Relaxed point defects in Na2GeO3 (Cmc21)

Each is one defect in a periodic cell, named by the atoms that it adds and removes. Nearby atoms may have rearranged, and its site needn't be the most stable one. Unless it was free, the lattice is the bulk crystal's, which may come from another functional.

One interstitial He atom (Ge12HeNa24O36), relaxed in PBEsol with the lattice free:
73
Lattice="-0.0058 -0.0041 -9.8269 -5.4361 -9.386 4.9063 -21.757 -18.7681 9.8061" pbc="T T T"
Na -1.832 -2.12 -7.37
O -3.961 -4.975 -5.064
O -9.357 -8.101 -5.031
O -1.5 -1.841 -5.036
Na -7.242 -7.259 -4.904
O -14.829 -13.8 -2.581
O -9.4 -10.653 -2.582
O -6.924 -7.532 -2.569
Na -9.054 -8.373 -2.454
Na -3.63 -5.225 -2.418
Na -1.822 -2.097 -2.432
Ge -10.887 -11.486 -2.288
Ge -5.433 -8.36 -2.28
O -16.334 -14.993 -0.495
O -10.888 -11.844 -0.49
O -5.426 -8.723 -0.481
O -17.761 -17.554 -0.155
O -12.374 -14.365 -0.127
O -9.382 -8.112 -0.12
O -3.943 -4.981 -0.106
O -1.501 -1.842 -0.098
Na -14.502 -13.53 -0.005
Na -9.067 -10.388 -0.002
Na -7.252 -7.263 -0.002
Ge -16.298 -16.686 0.157
Ge -10.882 -13.537 0.157
O -21.756 -19.431 1.962
O -16.316 -16.295 1.956
O -10.865 -13.179 1.959
O -23.244 -23.172 2.319
O -17.819 -20.057 2.321
O -14.803 -13.797 2.329
O -12.376 -10.678 2.324
O -9.393 -10.653 2.331
O -6.918 -7.53 2.327
Na -19.947 -20.904 2.448
Na -18.132 -17.783 2.448
Na -12.683 -14.637 2.452
Na -9.049 -8.374 2.457
Na -3.613 -5.249 2.451
Ge -16.301 -14.605 2.628
Ge -10.878 -11.491 2.62
Ge -5.433 -8.364 2.623
O -16.304 -14.984 4.423
O -10.872 -11.855 4.419
O -5.439 -8.728 4.423
Na -25.393 -26.072 4.85
O -20.275 -20.634 4.777
O -17.799 -17.501 4.778
O -12.36 -14.368 4.789
Na -23.577 -22.874 4.898
Na -18.145 -19.784 4.904
Na -14.49 -13.523 4.913
Na -9.066 -10.382 4.915
Ge -21.76 -19.796 5.069
Ge -16.31 -16.672 5.076
Ge -10.872 -13.539 5.086
He -23.985 -24.962 5.979
O -21.756 -19.434 6.868
O -16.315 -16.308 6.875
O -10.875 -13.171 6.882
O -25.704 -26.3 7.223
O -23.208 -23.114 7.281
Na -19.944 -20.903 7.358
Na -18.12 -17.784 7.356
Na -12.692 -14.638 7.368
Ge -16.317 -14.619 7.534
O -20.274 -20.628 9.693
Na -25.364 -26.034 9.816
Na -23.559 -22.894 9.809
Na -18.135 -19.8 9.814
Ge -21.76 -19.795 9.991
O -25.692 -26.311 12.15
